Relaxed point defects in CdMnTe2 (P-4m2)

Each is one defect in a periodic cell, named by the atoms that it adds and removes. Nearby atoms may have rearranged, and its site needn't be the most stable one. Unless it was free, the lattice is the bulk crystal's, which may come from another functional.

One Te vacancy (Cd16Mn16Te31), relaxed in r2SCAN+rVV10:
63
Lattice="-9.0476 9.0476 0 -18.0953 0 0 9.0476 0 12.7565" pbc="T T T"
Cd -9.061 4.672 0.043
Cd -18.109 8.899 0.043
Cd -18.233 0.803 0.411
Cd -18.233 3.721 0.411
Te -13.506 2.262 1.612
Te -9.015 2.262 1.616
Te -4.477 2.262 1.628
Te -18.107 6.49 1.585
Te -9.059 7.082 1.585
Te -22.617 6.775 1.673
Te -13.569 6.796 1.673
Mn -2.081 2.262 2.905
Mn -20.317 6.761 3.146
Mn -15.876 6.783 3.114
Mn -11.27 6.811 3.146
Mn -6.828 6.788 3.114
Mn -11.257 2.262 3.178
Mn -6.753 2.262 3.153
Mn -15.494 2.262 3.384
Te -2.209 0.091 4.587
Te -2.209 4.433 4.587
Te -11.309 4.547 4.675
Te -6.778 4.537 4.656
Te -15.849 4.554 4.707
Te -20.357 9.024 4.675
Te -15.825 9.034 4.656
Te -6.802 9.018 4.707
Cd -4.483 0.023 6.321
Cd -4.483 4.501 6.321
Cd -9.037 0.021 6.362
Cd -0.038 0.003 6.402
Cd -9.037 4.503 6.362
Cd -0.038 4.52 6.402
Cd -13.555 4.563 6.41
Cd -4.508 9.008 6.41
Te -13.596 2.262 8.052
Te -9.047 2.262 8.064
Te -4.523 2.262 8.05
Te -0.015 2.262 8.083
Te -4.53 6.734 8.088
Te -18.1 6.803 8.054
Te -13.578 6.838 8.088
Te -9.053 6.769 8.054
Mn -11.334 2.262 9.576
Mn -6.775 2.262 9.604
Mn -2.279 2.262 9.601
Mn 2.251 2.262 9.599
Mn -11.296 6.725 9.612
Mn -6.818 6.666 9.633
Mn -2.249 6.846 9.612
Mn -15.866 6.905 9.633
Te 6.877 0.051 11.149
Te -11.218 4.473 11.149
Te -2.273 4.549 11.086
Te 2.232 4.569 11.06
Te -11.321 9.022 11.086
Te -6.816 9.002 11.06
Te -6.979 0.086 11.225
Te -6.979 4.438 11.225
Cd -13.563 4.539 12.687
Cd -4.596 4.57 12.692
Cd -13.644 9.001 12.692
Cd -4.516 9.032 12.687
